Relaxed structures: amorphous SiO2/HfO2 with an oxide layer of 75% Be and 25% Nb

Each slab has the added oxide between SiO2 below and HfO2 above. Learned potentials melted, quenched and relaxed it. DFT then relaxed only its middle, for up to 12 steps.

A slab (Be6Hf24Nb2O107Si24), relaxed in r2SCAN:
163
Lattice="10.5 0 0 0 10.5 0 0 0 28" pbc="T T F"
O 7.549 8.555 5.097
O 10.416 8.448 5.234
O 9.002 6.321 5.278
O 5.518 10.246 5.441
O 6.22 2.295 5.629
Si 8.935 7.883 5.638
O 3.552 1.296 5.739
O 8.865 1.651 5.822
O 2.024 6.709 5.891
O 2.268 9.375 5.85
O 0.997 1.225 5.967
O 0.493 4.634 6.037
Si 5.123 1.172 6.119
O 8.237 4.099 6.088
Si 1.264 8.144 6.138
Si 6.49 9.203 6.176
Si 7.66 2.62 6.341
Si 9.44 5.14 6.307
Si 2.34 0.419 6.373
Si 10.136 1.412 6.792
Si 1.809 5.321 6.757
O 5.609 8.139 7.032
O 3.163 4.462 7.06
O 8.773 8.165 7.247
O 7.305 10.165 7.224
O 9.89 0.076 7.67
O 0.75 8.021 7.687
O 5.156 1.197 7.757
O 10.246 2.674 7.821
O 9.471 5.821 7.784
O 7.465 2.416 7.945
Si 8.641 9.618 7.949
O 2.434 0.303 7.983
O 1.423 5.681 8.31
O 5.323 3.706 8.457
Si 4.047 4.688 8.452
O 4.529 6.225 8.463
Si 0.167 6.698 8.483
Si 5.025 7.752 8.508
Si 6.013 2.256 8.654
O 3.753 8.69 8.924
Si 2.856 9.971 9.291
Si 0.212 2.508 9.405
O 8.281 9.498 9.52
O 1.819 2.42 9.637
O 6.172 7.958 9.615
O 10.111 1.125 10.014
O 3.455 4.554 9.967
O 10.227 7.071 9.983
O 1.445 9.578 10.028
O 6.261 1.571 10.083
O 3.558 0.563 10.29
O 10.224 3.72 10.366
Si 7.154 8.865 10.543
Si 0.465 0.059 10.886
Si 2.599 1.726 10.912
O 5.719 3.735 11.169
O 8.499 5.396 11.184
Si 9.252 6.827 11.242
Si 6.564 2.39 11.432
Si 4.15 4.155 11.378
O 8.129 2.738 11.547
O 8.044 7.844 11.464
Si 9.153 3.963 11.551
O 6.389 9.771 11.577
O 1.459 0.986 11.816
O 3.373 2.786 11.819
O 10.008 9.696 11.82
O 4.261 5.223 12.548
O 10.132 6.921 12.653
O 6.18 1.578 12.824
Be 5.868 10.193 12.944
O 9.712 4.212 13.077
Be 5.621 5.194 13.285
O 4.327 10.147 13.449
Hf 10.157 8.994 13.599
O 6.587 4.056 13.688
O 5.721 6.583 14.053
Si 6.171 2.59 14.199
O 1.492 9.196 14.19
Nb 9.561 5.718 14.267
O 6.795 9.616 14.306
O 9.309 0.047 14.594
Be 7.735 0.298 14.717
O 8.943 7.747 14.668
O 4.691 2.675 14.759
Be 4.295 6.575 14.771
Nb 3.251 9.616 14.785
O 7.272 1.774 15.149
Hf 6.924 7.719 15.078
O 0.491 5.495 15.245
O 3.968 7.998 15.288
O 3.635 5.317 15.383
O 7.966 5.671 15.353
Be 4.138 3.808 15.548
Be 9.768 0.313 16.024
O 3.173 0.39 16.163
O 0.545 0.628 16.806
O 3.464 3.388 16.899
Hf 2.194 5.263 16.875
O 6.197 7.098 16.875
O 8.653 0.12 17.086
O 5.98 0.408 17.12
O 1.019 3.519 17.095
O 6.105 3.646 17.064
O 1.395 7.016 17.146
Hf 2.23 1.79 17.293
Hf 7.399 5.342 17.321
Hf 7.323 1.843 17.42
O 8.659 3.778 17.382
O 8.83 6.559 17.978
O 3.702 5.534 18.304
O 3.77 8.8 18.268
Hf 10.053 0.261 18.596
Hf 10.175 3.49 18.613
Hf 4.772 3.613 18.568
Hf 0.071 7.099 18.572
Hf 4.95 7.282 18.579
Hf 4.848 10.448 18.602
O 3.621 1.682 18.719
O 8.862 1.863 18.913
O 0.933 1.809 19.049
O 6.155 2.028 19.116
O 0.782 5.255 19.08
O 6.203 5.365 19.059
O 0.49 8.999 19.058
O 6.153 8.87 19.172
O 4.947 0.137 20.745
O 10.198 0.135 20.737
O 4.942 3.64 20.747
O 10.194 3.643 20.738
O 4.943 7.137 20.747
O 10.195 7.136 20.737
O 2.224 0.132 20.936
O 7.472 0.134 20.938
O 2.222 3.631 20.939
O 7.469 3.636 20.942
O 2.222 7.131 20.941
O 7.471 7.134 20.943
Hf 1.112 1.881 21.221
Hf 6.359 1.884 21.231
Hf 1.109 5.382 21.224
Hf 6.357 5.385 21.232
Hf 1.112 8.881 21.222
Hf 6.36 8.885 21.23
Hf 3.694 0.131 22.329
Hf 8.948 0.133 22.323
Hf 3.693 3.631 22.331
Hf 8.947 3.635 22.325
Hf 3.694 7.131 22.331
Hf 8.948 7.133 22.326
O 4.99 1.884 22.703
O 10.242 1.887 22.691
O 4.987 5.385 22.706
O 10.24 5.387 22.698
O 4.99 8.883 22.702
O 10.242 8.883 22.693
O 2.547 1.879 22.752
O 7.802 1.884 22.752
O 2.547 5.379 22.754
O 7.8 5.384 22.755
O 2.547 8.883 22.753
O 7.801 8.886 22.753

A slab (Be6Hf24Nb2O107Si24), relaxed in r2SCAN:
163
Lattice="10.5 0 0 0 10.5 0 0 0 28" pbc="T T F"
O 5.884 4.93 5.278
O 6.747 2.186 5.364
O 7.482 9.965 5.43
O 4.007 6.961 5.563
O 6.456 7.503 5.576
O 4.28 2.982 5.727
O 2.395 1.121 5.846
O 2.08 8.963 5.771
Si 5.82 3.424 5.934
O 1.711 3.65 5.93
O 1.597 6.34 5.9
Si 5.43 6.338 6.006
Si 7.099 0.85 6.231
Si 7.484 8.54 6.242
O 9.919 5.189 6.35
Si 2.645 7.499 6.252
O 8.898 7.745 6.289
Si 2.865 2.581 6.367
Si 1.023 4.974 6.541
Si 1.762 10.338 6.601
O 0.201 0.15 6.93
O 5.765 0.5 7.13
Si 9.241 6.435 7.179
O 8.332 1.097 7.251
O 6.34 3.605 7.475
O 5.428 6.012 7.621
O 7.07 8.876 7.79
O 7.943 5.783 7.87
O 2.886 7.628 7.857
O 3.097 2.569 7.966
O 2.472 10.2 8.045
Si 9.657 0.679 8.061
O 1.308 4.886 8.143
Si 6.574 5.019 8.258
O 10.321 6.966 8.3
Si 6.027 9.979 8.381
Si 3.154 8.936 8.779
O 10.076 2.051 8.855
O 4.735 9.194 8.909
O 9.414 10.066 9.196
Si 0.488 5.743 9.261
O 6.722 0.327 9.532
Si 3.089 2.6 9.564
O 9.986 4.57 9.803
O 6.535 4.776 9.835
O 4.245 3.644 10.041
O 3.6 1.139 10.066
Si 0 3.035 10.076
O 1.633 2.961 10.198
O 2.379 8.769 10.172
O 1.324 6.188 10.585
Si 5.67 3.78 10.787
Si 9.163 9.733 10.758
O 8.296 8.42 10.923
Si 6.69 0.831 11.039
O 6.567 2.448 11.08
O 0.156 9.806 11.437
O 9.807 2.65 11.497
O 8.236 0.458 11.556
Si 3.895 0.833 11.64
Si 1.699 9.283 11.551
O 5.402 0.172 11.761
Si 1.872 6.426 12.105
Be 7.562 7.732 12.051
O 5.568 4.553 12.202
O 3.475 6.128 12.185
O 2.713 10.37 12.168
O 6.066 7.191 12.281
O 3.881 2.229 12.372
O 1.679 7.98 12.498
Si 5.022 6.014 12.634
Nb 8.947 2.173 13.157
O 1.029 5.649 13.281
O 8.241 7.728 13.432
Be 3.763 2.49 13.82
O 8.085 3.614 13.877
O 7.448 1.136 13.967
O 10.381 1.694 14.13
O 5.225 5.929 14.281
O 5.769 9.316 14.285
Be 9.205 8.314 14.442
Be 1.407 1.169 14.521
O 2.571 2.177 14.712
O 4.978 2.843 14.714
Hf 6.585 7.491 14.654
O 1.588 10.166 14.676
Si 0.751 6.178 14.819
O 0.089 7.715 14.849
Hf 6.384 4.23 15.087
Nb 6.623 0.106 15.26
O 7.618 5.899 15.413
O 8.371 9.254 15.396
O 2.182 6.566 15.505
O 10.375 5.295 15.826
Hf 1.732 8.717 15.873
O 5.204 0.765 16.324
Hf 3.706 2.389 16.454
O 6.137 7.872 16.538
O 4.946 4.5 16.656
O 7.367 3.846 16.818
O 2.481 4.031 16.947
O 7.517 0.442 16.991
O 2.537 0.862 16.995
Hf 8.753 5.457 17.033
O 3.311 8.064 17.073
Hf 3.461 5.956 17.234
O 0.479 9.307 17.278
Hf 8.97 9.516 17.383
O 8.656 7.464 17.519
O 9.773 3.788 18.039
O 9.829 1.001 18.064
Be 3.701 9 18.245
Be 9.009 2.345 18.253
O 4.971 2.384 18.332
Hf 6.533 7.61 18.441
Hf 1.297 0.492 18.462
Hf 6.107 0.664 18.473
Hf 1.204 4.052 18.511
Hf 6.082 4.137 18.452
O 5.041 6.091 18.54
O 5.159 9.361 18.584
O 7.543 5.66 18.84
O 2.238 5.765 18.825
O 7.579 2.349 18.964
O 2.014 2.359 19.033
O 7.672 9.398 18.972
O 2.508 9.518 19.046
O 1.074 0.623 20.63
O 6.325 0.62 20.632
O 1.07 4.11 20.641
O 6.321 4.109 20.634
O 1.073 7.609 20.63
O 6.324 7.61 20.628
O 3.599 0.613 20.821
O 8.849 0.616 20.829
O 3.595 4.109 20.834
O 8.846 4.113 20.837
O 3.595 7.607 20.819
O 8.846 7.614 20.826
Hf 2.479 2.36 21.12
Hf 7.731 2.364 21.122
Hf 2.478 5.857 21.119
Hf 7.731 5.862 21.117
Hf 2.483 9.361 21.107
Hf 7.733 9.364 21.116
Hf 5.065 0.61 22.212
Hf 10.318 0.614 22.215
Hf 5.066 4.108 22.217
Hf 10.315 4.112 22.224
Hf 5.064 7.607 22.207
Hf 10.315 7.613 22.212
O 1.107 2.36 22.594
O 3.915 2.356 22.646
O 6.355 2.362 22.591
O 1.105 5.865 22.591
O 3.916 5.863 22.643
O 6.354 5.861 22.584
O 9.165 5.868 22.645
O 1.106 9.364 22.575
O 3.916 9.358 22.633
O 6.354 9.361 22.579
O 9.167 9.363 22.643
O 9.167 2.362 22.651

A slab (Be6Hf24Nb2O107Si24), relaxed in r2SCAN:
163
Lattice="10.5 0 0 0 10.5 0 0 0 28" pbc="T T F"
O 0.84 8.941 5.159
O 9.098 7.178 5.401
O 3.725 9.862 5.422
O 5.346 7.885 5.478
O 6.382 10.398 5.613
O 1.665 0.791 5.726
O 8.989 4.465 5.663
O 8.192 1.866 5.819
O 2.261 3.598 5.89
O 4.191 5.452 5.854
O 6.791 5.821 5.879
Si 9.937 8.491 5.938
Si 2.143 9.735 5.863
Si 5.168 9.394 6.046
O 8.937 9.77 6.027
Si 8.383 5.905 6.148
Si 7.77 0.373 6.327
Si 5.375 6.476 6.277
Si 1.586 2.216 6.488
Si 9.028 3.075 6.515
O 0.037 2.566 6.694
Si 2.922 4.879 6.682
O 1.899 6.135 6.921
O 2.336 8.826 7.224
O 10.449 7.977 7.392
Si 1.474 7.513 7.701
O 5.347 9.317 7.674
O 8.534 5.994 7.773
O 7.542 0.557 7.922
O 2.355 1.893 7.874
O 5.153 6.781 7.874
O 8.458 3.424 8.013
O 3.437 4.273 8.113
Si 5.214 8.133 8.789
Si 2.932 2.97 8.928
Si 8.52 4.809 8.883
O 1.433 7.338 9.306
Si 7.268 0.729 9.484
O 7.019 4.902 9.495
O 4.261 2.441 9.707
O 6.585 8.041 9.752
O 3.983 8.131 9.856
O 6.803 2.186 9.958
O 0.396 9.721 10.002
O 8.621 0.256 10.141
O 1.949 3.44 10.13
O 9.568 4.874 10.09
Si 0.465 8.146 10.316
O 6.165 10.353 10.304
O 9.532 7.408 10.52
O 0.119 1.791 10.594
Si 10.043 0.324 10.83
Si 5.451 2.468 10.803
O 5.166 6.104 10.936
Si 6.47 5.197 10.968
Si 6.584 8.997 11.112
Si 1.312 2.562 11.345
Si 9.287 5.986 11.278
Si 4.365 7.431 11.308
O 5.862 3.826 11.61
O 7.734 5.874 11.749
O 1.058 8.146 11.806
O 2.369 1.422 11.868
O 4.989 1.499 12.043
O 5.32 8.531 12.031
O 7.795 9.078 12.185
O 3.266 6.926 12.335
O 9.864 0.092 12.422
O 10.292 5.743 12.482
O 0.875 3.337 12.655
Si 3.601 1.543 12.883
Nb 1.647 7.255 13.309
Si 8.7 9.874 13.317
O 3.606 2.984 13.678
O 8.424 3.762 13.754
O 3.649 0.362 14
O 7.678 0.504 13.999
Hf 10.367 4.325 14.01
Be 3.468 4.555 14.133
O 2.213 5.429 14.243
O 2.088 8.703 14.328
Be 5.034 3.16 14.362
O 9.436 9.105 14.5
O 0.241 6.852 14.592
O 5.935 2.039 14.824
O 4.929 4.639 14.755
Nb 8.025 2.35 14.905
Hf 5.534 10.444 14.941
O 6.14 8.632 15.032
O 10.006 2.285 15.072
Be 2.737 9.909 15.143
Be 1.288 5.955 15.521
O 0.343 4.806 15.878
Hf 0.169 8.442 15.987
O 3.947 9.631 16.162
O 7.374 3.679 16.264
O 1.515 10.296 16.258
O 1.791 7.063 16.495
O 8.35 1.474 16.646
Hf 5.702 4.907 16.623
O 6.973 6.552 16.687
Hf 0.076 1.25 16.927
Hf 5.669 8.169 16.949
O 4.449 6.484 16.972
O 6.219 10.389 16.969
O 1.179 2.962 17.121
O 9.68 7.287 17.217
O 9.676 9.846 17.187
O 4.31 3.793 17.434
Be 0.438 4.394 17.376
Be 5.532 0.99 17.859
Hf 2.849 10.021 18.033
O 4.067 1.223 18.066
O 9.496 4.597 18.108
Hf 2.789 2.919 18.239
Hf 8.155 3.088 18.168
Hf 8.31 6.396 18.157
Hf 2.811 6.821 18.157
Hf 8.063 10.379 18.15
O 4.196 8.493 18.429
O 1.786 4.943 18.539
O 7.171 8.415 18.502
O 1.595 1.108 18.629
O 6.837 4.763 18.602
O 1.614 8.449 18.648
O 6.709 1.53 18.686
O 9.441 1.512 18.672
O 2.781 3.127 20.292
O 8.03 3.138 20.284
O 2.783 6.633 20.291
O 8.033 6.624 20.284
O 2.78 10.129 20.292
O 8.028 10.126 20.283
O 0.256 3.131 20.478
O 5.504 3.131 20.479
O 0.259 6.632 20.483
O 5.507 6.63 20.477
O 0.254 10.131 20.478
O 5.502 10.131 20.479
Hf 1.373 1.38 20.774
Hf 6.619 1.381 20.767
Hf 1.376 4.88 20.774
Hf 6.627 4.88 20.769
Hf 1.375 8.382 20.776
Hf 6.622 8.38 20.766
Hf 4.041 3.128 21.874
Hf 9.288 3.13 21.868
Hf 4.043 6.628 21.872
Hf 9.288 6.628 21.87
Hf 4.038 10.128 21.875
Hf 9.286 10.128 21.867
O 2.747 1.379 22.246
O 7.996 1.381 22.232
O 2.752 4.882 22.244
O 7.999 4.882 22.245
O 2.75 8.382 22.248
O 7.998 8.377 22.236
O 5.189 1.38 22.299
O 10.436 1.38 22.296
O 5.194 4.879 22.297
O 10.441 4.878 22.298
O 5.192 8.379 22.295
O 10.438 8.381 22.299

A slab (Be6Hf24Nb2O107Si24), relaxed in r2SCAN:
163
Lattice="10.5 0 0 0 10.5 0 0 0 28" pbc="T T F"
O 9.739 0.756 5.096
O 1.187 9.284 5.225
O 9.006 8.667 5.423
O 8.738 3.546 5.522
O 8.251 6.157 5.507
Si 10.173 9.781 5.682
O 3.973 8.956 5.825
O 6.047 0.08 5.941
O 2.245 6.961 5.882
Si 9.345 2.083 6.006
O 5.645 2.652 6.032
O 3.972 4.904 6.032
O 6.487 8.022 6.094
Si 2.411 8.58 6.097
Si 8.047 7.609 6.221
Si 8.325 4.835 6.444
O 3.032 2.526 6.55
Si 5.438 9.182 6.5
Si 6.451 1.424 6.744
O 0.265 2.458 6.672
Si 4.377 3.445 6.664
Si 2.793 5.747 6.811
O 8.058 1.578 6.866
Si 1.647 2.975 7.305
O 1.712 4.614 7.282
O 6.914 4.845 7.291
O 10.213 9.863 7.303
O 9.506 5.06 7.557
O 2.159 9.079 7.633
O 8.411 7.379 7.829
O 3.34 6.514 8.123
O 5.422 9.258 8.143
O 4.755 3.789 8.224
O 0.404 7.352 8.226
Si 0.667 8.96 8.247
O 5.941 1.275 8.277
Si 9.608 6.411 8.455
O 1.731 2.239 8.734
Si 6.05 4.673 8.672
Si 5.523 10.494 9.178
O 5.555 6.079 9.316
Si 4.027 6.55 9.58
O 7.007 4.003 9.829
O 0.542 9.45 9.756
O 9.564 6.072 10.019
O 4.24 0.415 10.116
O 6.76 10.028 10.115
Si 1.308 2.488 10.245
O 0.385 3.786 10.22
O 3.965 8.012 10.33
O 3.284 5.53 10.602
O 5.312 2.561 10.935
O 0.567 1.265 10.972
O 7.845 1.737 11.009
O 2.731 2.633 10.979
Si 4.018 1.691 11.147
Si 6.829 3.034 11.139
Si 10.232 5.008 11.051
Si 7.751 0.15 11.2
Si 0.548 10.169 11.237
O 9.227 9.915 11.303
O 2.11 9.593 11.603
Si 3.298 8.524 11.727
O 0.97 5.65 11.876
O 9.13 4.493 12.023
Si 2.562 5.71 12.052
O 2.872 7.22 12.569
O 3.893 1.253 12.704
O 6.898 3.492 12.685
O 4.426 9.263 12.737
O 7.201 10.105 12.663
Be 8.207 4.11 13.101
O 3.143 4.65 13.125
O 0.283 10.23 13.057
O 9.715 7.438 13.44
Hf 9.05 9.228 13.361
Be 6.004 9.334 13.445
Si 3.963 0.045 13.74
Be 1.199 0.356 14.148
O 6.546 8.073 14.071
O 8.728 4.362 14.522
O 2.599 10.337 14.547
O 5.337 0.036 14.63
O 8.509 1.752 14.563
O 5.469 5.593 14.619
Be 6.569 6.598 14.551
Nb 3.972 4.611 14.843
O 4.856 2.912 14.858
O 0.719 4.644 14.928
Hf 9.697 6.096 14.908
Hf 6.63 1.988 15.154
O 8.538 9.342 15.245
O 0.788 1.261 15.314
Hf 10.05 2.922 15.25
O 7.853 6.68 15.433
Be 7.397 8.203 15.431
O 2.95 5.986 15.721
O 7.097 3.294 16.516
O 6.854 0.628 16.707
O 3.109 3.73 16.655
O 0.01 6.596 16.751
O 6.655 8.611 16.806
O 0.145 9.314 16.808
O 3.52 9.343 16.765
Hf 1.607 5.203 16.94
Hf 1.802 10.411 16.895
O 10.448 3.754 17.009
Hf 8.614 10.078 17.097
Nb 5.172 10.076 17.183
O 4.415 1.242 17.543
O 9.472 1.246 17.545
O 1.77 1.464 18.119
O 7.489 5.889 18.064
Hf 7.038 4.03 18.264
Hf 3.442 2.798 18.359
Hf 0.305 7.915 18.362
Hf 0.017 2.564 18.547
O 1.974 6.662 18.479
Hf 6.554 7.497 18.527
O 4.794 6.795 18.616
O 8.759 8.858 18.731
O 1.615 9.316 18.847
O 5.13 3.818 18.923
O 1.712 3.923 18.91
O 5.423 9.438 18.907
O 8.811 3.666 19.038
Be 3.38 7.053 19.11
O 3.464 2.641 20.573
O 6.952 2.639 20.576
O 10.44 2.641 20.57
O 3.474 7.893 20.566
O 6.964 7.89 20.571
O 10.454 7.891 20.568
O 3.462 5.168 20.769
O 6.958 5.17 20.774
O 10.457 5.167 20.768
O 3.46 10.42 20.759
O 6.958 10.42 20.768
O 10.455 10.419 20.761
Hf 1.708 9.31 21.046
Hf 5.21 9.306 21.049
Hf 1.707 4.061 21.053
Hf 5.21 4.055 21.062
Hf 8.704 4.054 21.059
Hf 8.706 9.305 21.052
Hf 3.456 1.391 22.154
Hf 6.954 1.392 22.161
Hf 10.451 1.392 22.153
Hf 3.465 6.646 22.153
Hf 6.963 6.646 22.16
Hf 10.46 6.644 22.154
O 1.699 2.691 22.52
O 5.204 2.688 22.538
O 8.698 2.689 22.537
O 1.715 7.944 22.517
O 5.215 7.942 22.529
O 8.711 7.941 22.531
O 5.202 0.246 22.577
O 8.707 0.246 22.579
O 1.705 0.251 22.571
O 1.711 5.504 22.577
O 5.21 5.5 22.585
O 8.713 5.498 22.583

A slab (Be6Hf24Nb2O107Si24), relaxed in r2SCAN:
163
Lattice="10.5 0 0 0 10.5 0 0 0 28" pbc="T T F"
O 0.157 7.94 5.234
O 8.508 2.124 5.266
O 2.84 7.321 5.316
O 8 7.351 5.277
O 0.565 1.267 5.421
O 2.162 9.77 5.431
O 5.884 2.443 5.506
O 5.411 6.386 5.481
O 3.276 1.653 5.637
O 7.429 4.682 5.635
O 9.048 9.944 5.632
Si 1.643 8.293 5.814
Si 9.534 1 5.899
Si 7.337 3.072 5.94
Si 9.2 8.319 5.883
Si 1.981 0.748 6.046
Si 6.974 6.236 5.953
Si 3.934 6.487 6.176
O 3.195 5.057 6.401
Si 4.66 1.943 6.456
O 4.979 0.571 7.271
O 1.437 8.235 7.41
O 9.583 1.3 7.503
O 7.467 2.858 7.548
O 4.41 3.12 7.545
O 9.196 7.953 7.486
O 7.012 6.582 7.554
O 4.149 7.168 7.617
O 1.915 0.639 7.691
Si 3.121 4.091 7.689
O 1.792 3.168 7.821
O 7.395 0.229 8.118
Si 8.22 1.629 8.306
Si 5.835 0.018 8.524
Si 8.152 7.243 8.514
Si 1.863 1.843 8.783
O 5.507 8.981 8.794
O 3.183 4.951 9.042
Si 4.386 7.87 9.028
Si 1.516 8.325 8.99
O 8.96 5.977 9.181
O 1.212 6.837 9.531
O 3.038 8.665 9.477
O 3.217 1.963 9.7
O 8.541 1.879 9.809
O 7.644 8.068 9.833
O 0.448 9.281 9.752
O 5.673 0.873 9.896
O 0.714 1.713 9.899
O 4.78 6.691 10.107
Si 3.804 5.427 10.446
Si 9.145 5.465 10.699
O 8.262 4.171 10.97
O 4.338 4.03 11.102
Si 1.222 6.473 11.108
Si 3.535 2.599 11.153
Si 8.415 2.604 11.219
O 0.183 5.228 11.162
Si 0.154 9.24 11.367
Si 5.91 0.97 11.508
Si 0.716 1.669 11.546
O 2.692 5.955 11.503
Si 7.907 8.031 11.466
O 8.641 6.594 11.723
O 9.065 9.175 11.722
O 7.05 2.088 11.861
O 2.027 2.701 11.858
O 0.849 7.85 11.921
O 0.838 0.096 11.964
O 9.78 2.238 12.005
O 4.506 1.675 12.059
O 6.311 10.094 12.135
O 6.728 7.749 12.584
Be 6.017 9.096 13.276
Be 1.734 3.51 13.506
Be 7.078 6.462 13.551
O 6.071 5.22 13.69
O 3.32 3.996 13.851
O 8.741 3.775 14.028
O 0.993 4.853 13.994
O 4.496 9.515 14.011
O 1.084 2.262 14.073
Nb 5.185 3.722 14.217
O 6.355 2.171 14.379
O 8.214 6.545 14.606
O 6.803 9.003 14.875
O 0.93 10.164 15.031
Nb 8.127 2.442 15.099
Hf 9.754 5.266 15.085
O 3.461 7.135 15.213
Be 5.426 9.47 15.23
Hf 2.839 9.695 15.237
Hf 2.517 5.404 15.361
O 9.335 1.027 15.579
Be 10.02 10.048 15.646
O 0.827 6.416 15.809
O 3.03 1.103 15.858
Hf 0.928 1.912 15.953
O 4.843 3.849 15.991
Hf 7.598 7.804 16.329
O 10.019 3.699 16.405
O 9.498 8.778 16.366
O 7.475 3.333 16.523
O 4.677 9.473 16.556
O 2.221 3.498 16.661
O 5.952 6.778 16.765
O 2.156 8.672 16.95
O 8.96 6.217 17.104
Hf 4.187 7.442 17.144
Hf 4.026 2.264 17.284
O 2.999 5.866 17.428
Hf 0.245 7.513 17.409
O 0.93 0.779 17.657
O 5.955 1.544 17.689
Be 6.983 2.688 17.846
O 7.041 8.972 18.009
Hf 9.357 4.466 18.373
O 3.709 0.682 18.504
Hf 2.036 10.001 18.545
Hf 5.533 10.116 18.501
Hf 2.05 4.493 18.568
O 0.467 5.841 18.58
O 0.42 3.33 18.944
O 3.744 3.375 18.892
O 4.074 8.578 18.917
O 7.739 3.349 18.957
O 0.574 8.63 19.005
O 2.218 4.592 20.615
O 5.715 4.598 20.613
O 9.217 4.593 20.61
O 2.219 9.84 20.614
O 5.717 9.848 20.611
O 9.214 9.843 20.611
O 2.216 2.063 20.807
O 5.716 2.071 20.805
O 9.217 2.066 20.807
O 2.216 7.313 20.808
O 5.716 7.32 20.811
O 9.217 7.316 20.802
Hf 0.467 3.18 21.096
Hf 3.966 3.183 21.096
Hf 7.467 3.184 21.094
Hf 0.467 8.429 21.093
Hf 3.965 8.432 21.098
Hf 7.467 8.434 21.094
Hf 2.216 0.594 22.198
Hf 5.716 0.597 22.195
Hf 9.215 0.595 22.196
Hf 2.216 5.843 22.2
Hf 5.716 5.847 22.199
Hf 9.216 5.846 22.194
O 0.466 1.741 22.626
O 3.965 1.743 22.622
O 7.465 1.744 22.62
O 0.466 4.55 22.568
O 3.967 4.551 22.571
O 7.467 4.552 22.568
O 0.463 6.992 22.623
O 3.964 6.993 22.626
O 7.469 6.994 22.621
O 0.465 9.799 22.565
O 3.967 9.801 22.572
O 7.466 9.802 22.569

A slab (Be6Hf24Nb2O107Si24), relaxed in r2SCAN:
163
Lattice="10.5 0 0 0 10.5 0 0 0 28" pbc="T T F"
O 2.934 7.616 5.102
O 2.021 5.082 5.255
O 2.283 10.496 5.47
O 10.009 3.853 5.621
O 4.697 5.555 5.66
Si 3.159 6.142 5.786
O 1.854 2.555 5.875
O 7.084 4.106 5.876
Si 2.674 8.983 5.984
Si 1.091 3.98 6.054
O 6.705 0.15 6.234
O 4.266 1.364 6.441
O 9.384 10.019 6.43
Si 2.622 1.268 6.454
Si 8.585 3.684 6.467
Si 6.032 5.204 6.55
O 4.204 9.258 6.561
Si 5.177 0.056 6.841
O 8.49 2.088 6.811
O 6.965 6.523 6.803
O 1.292 8.655 6.815
Si 8.154 0.487 6.962
O 9.471 7.399 7.034
Si 10.236 8.835 7.226
O 2.877 6.383 7.373
O 1.141 4.42 7.62
O 8.774 4.814 7.647
Si 8.352 6.4 7.666
O 2.164 1.002 8.013
O 5.543 4.683 8.024
Si 2.068 5.465 8.436
O 5.476 10.496 8.403
O 8.065 0.122 8.54
O 10.206 9.215 8.807
O 8.157 6.533 9.241
O 2.468 9.177 9.244
O 1.248 6.594 9.278
O 3.329 4.929 9.382
Si 4.966 5.202 9.43
Si 2.336 0.294 9.466
Si 8.775 9.67 9.617
O 5.529 6.742 9.655
Si 5.196 0.537 9.936
O 3.664 1.027 10.003
O 7.503 8.738 10.027
Si 1.857 7.895 10.058
Si 7.02 7.193 10.168
O 6.162 1.764 10.334
O 5.775 4.335 10.514
O 1.239 0.502 10.645
O 3.136 7.368 10.885
O 9.326 10.28 11.009
O 0.743 8.422 11.091
O 5.268 10.01 11.217
Si 6.15 3.022 11.368
Si 0.333 9.943 11.52
O 7.158 6.665 11.669
O 7.581 3.066 12.137
Si 3.618 7.062 12.368
O 4.927 2.949 12.452
O 4.097 5.547 12.49
Si 4.758 9.687 12.714
O 4.83 8.053 12.8
O 9.282 6.016 13.006
Si 7.947 6.994 13.028
O 0.621 9.887 13.109
O 8.314 8.539 13.171
O 3.24 10.107 13.16
Si 4.162 4.12 13.293
O 2.355 7.419 13.371
O 2.675 3.69 13.62
Be 1.968 9.027 13.552
O 0.075 3.652 13.707
Hf 8.525 2.782 13.844
O 5.677 10.381 13.899
Be 1.503 2.875 14.059
Si 9.995 5.137 14.161
O 9.289 1.052 14.273
O 7.004 6.684 14.322
O 5.205 4.49 14.53
Be 2.769 0.26 14.63
Be 2.119 6.408 14.553
Be 8.46 8.914 14.592
O 1.642 1.462 14.804
O 6.859 2.424 14.789
O 0.606 6.073 14.901
O 8.758 4.599 15.074
O 1.938 9.363 15.103
Hf 0.164 0.059 15.254
O 3.315 5.923 15.352
O 9.785 8.595 15.412
Hf 5.51 6.404 15.533
O 4.773 8.424 15.594
O 7.463 9.467 15.736
Nb 5.671 10.151 15.775
O 3.755 0.287 15.915
O 3.872 2.913 15.927
Be 0.141 7.288 15.923
Nb 5.716 3.086 16.073
O 6.51 4.763 16.548
O 1.504 7.413 16.832
O 5.937 1.285 16.863
Hf 3.021 8.821 16.948
O 9.617 0.119 17.061
O 1.723 3.446 17.111
Hf 3.159 4.922 17.148
O 9.603 6.806 17.09
O 7.03 7.184 17.22
Hf 2.93 1.682 17.337
O 9.408 3.551 17.286
Hf 8.371 5.155 17.349
O 4.399 6.645 17.422
Hf 8.559 8.724 17.381
O 1.766 10.455 17.414
O 4.936 9.403 17.939
O 4.617 3.846 18.053
Hf 0.311 3.537 18.654
Hf 0.685 7.02 18.679
Hf 5.664 7.557 18.711
O 10.153 8.735 18.708
Hf 0.177 0.24 18.828
O 2.061 5.368 18.793
O 7.308 9.315 18.924
O 4.044 1.34 18.963
O 1.592 1.881 18.992
O 2.608 8.348 18.971
O 7.322 4.708 19.096
O 9.851 5.367 19.146
O 9.591 1.902 19.284
Hf 5.554 0.122 19.748
Hf 5.582 3.957 19.856
O 4.692 5.917 19.938
O 6.454 2.094 20.039
O 7.072 7.082 20.247
O 5.046 8.57 20.492
O 1.519 10.379 20.491
O 1.154 3.734 20.616
O 1.373 6.994 20.631
O 9.53 10.354 20.614
Hf 2.73 1.742 20.753
Hf 8.336 1.599 20.905
O 3.779 3.561 20.905
Hf 2.673 5.355 20.93
Hf 8.369 5.422 20.87
O 9.416 7.212 20.868
Hf 2.961 8.779 20.939
O 9.025 3.518 21.109
O 3.957 0.203 21.177
O 7.029 0.015 21.273
Hf 8.032 8.722 21.276
O 6.46 4.935 21.65
Hf 5.587 6.799 21.729
O 3.591 6.946 21.991
Hf 0.337 10.452 22.203
Hf 0.161 3.567 22.31
Hf 0.276 7.105 22.329
O 1.55 1.784 22.416
O 9.545 1.602 22.597
O 1.542 5.21 22.639
O 1.63 8.83 22.569
O 9.566 5.393 22.65
O 6.862 7.925 22.681
O 9.603 8.862 22.754
